Relaxed surfaces of CaRh2Zn3 (P6/mmm)

Miller indices refer to the conventional cell with roughly a = 5.2 Å, c = 4.2 Å. A slab's termination, or an adsorbate's site, needn't be the most stable one. Unless it was free, the lattice is the bulk crystal's, which may come from another functional.

A (20-21) slab (12 Ca, 24 Rh and 36 Zn atoms), relaxed in PBEsol:
72
Lattice="9.6561 0 0 -2.955 10.2666 0 0 0 27.0506" pbc="T T F"
Ca 6.458 10.19 7.691
Rh 3.289 3.699 8.44
Zn 6.395 0.493 8.517
Zn 0.86 2.945 8.472
Zn 5.738 3.029 8.467
Zn 4.97 5.612 8.482
Zn 4.183 8.112 8.527
Zn -0.683 8.218 8.481
Rh 1.766 8.871 8.46
Rh 8.101 2.286 8.993
Rh 6.582 7.495 9.004
Ca 1.767 6.057 9.36
Ca 3.328 0.967 9.481
Rh 6.719 4.711 10.089
Rh 5.211 9.84 10.125
Zn -0.533 4.04 10.472
Zn -1.265 6.555 10.476
Zn 0.201 1.442 10.56
Zn 4.345 4.042 10.589
Zn 2.846 9.145 10.614
Zn -2.028 9.15 10.564
Rh 1.878 3.331 10.778
Rh 0.389 8.437 10.791
Ca 6.7 1.939 11.526
Ca 5.21 7.049 11.53
Rh 1.888 0.544 12.204
Rh 0.414 5.675 12.173
Zn 3.534 2.433 12.502
Zn 2.807 4.964 12.502
Zn 7.645 4.981 12.486
Zn 2.052 7.548 12.512
Zn 1.321 10.086 12.509
Zn 6.149 10.109 12.504
Rh 5.253 4.295 12.879
Rh 3.75 9.415 12.915
Ca 0.397 2.91 13.523
Ca -1.083 8.009 13.528
Rh 5.219 1.505 14.135
Rh 3.717 6.625 14.171
Zn 2.821 0.811 14.546
Zn 7.649 0.833 14.542
Zn 6.918 3.371 14.539
Zn 6.162 5.956 14.549
Zn 5.435 8.487 14.549
Zn 1.324 5.939 14.565
Rh 0.381 0.109 14.846
Rh -1.101 5.244 14.878
Ca 3.76 3.87 15.52
Ca 2.269 8.981 15.525
Rh 8.581 2.483 16.26
Rh 7.092 7.588 16.273
Zn 6.124 1.774 16.437
Zn 1.341 1.77 16.486
Zn 4.625 6.878 16.462
Zn -0.887 9.478 16.491
Zn 0.578 4.365 16.574
Zn -0.153 6.88 16.579
Rh 3.759 1.08 16.925
Rh 2.25 6.209 16.962
Ca 5.641 9.953 17.57
Ca 7.202 4.863 17.69
Rh 2.388 3.425 18.047
Rh 0.869 8.634 18.058
Zn 5.529 0.16 18.534
Zn 4.786 2.807 18.524
Rh 7.203 2.049 18.591
Zn -0.003 2.702 18.569
Zn 4 5.308 18.569
Rh 5.681 7.221 18.611
Zn 3.231 7.891 18.583
Zn -1.547 7.975 18.579
Ca 2.512 0.73 19.359
